Relaxed surfaces of KNaCu6S4 (R-3m)

Miller indices refer to the conventional cell with roughly a = 5.1 Å, c = 35.4 Å. A slab's termination, or an adsorbate's site, needn't be the most stable one. Unless it was free, the lattice is the bulk crystal's, which may come from another functional.

A (0001) slab (6 Cu, 1 K, 1 Na and 4 S atoms), relaxed in r2SCAN with the first 6 atoms held:
12
Lattice="5.0953 0 0 -2.5477 4.4127 0 0 0 26.2127" pbc="T T F"
Cu 0 1.472 10.677
Cu -1.273 3.677 10.677
Cu 1.273 3.677 10.677
S 0 0 12.271
K 2.548 1.471 13.756
S 0 2.942 15.242
Na 0 0 8.109
S 0 2.942 9.031
Cu 0 1.472 16.848
Cu -1.272 3.676 16.848
Cu 1.272 3.676 16.848
S 0 0 18.401
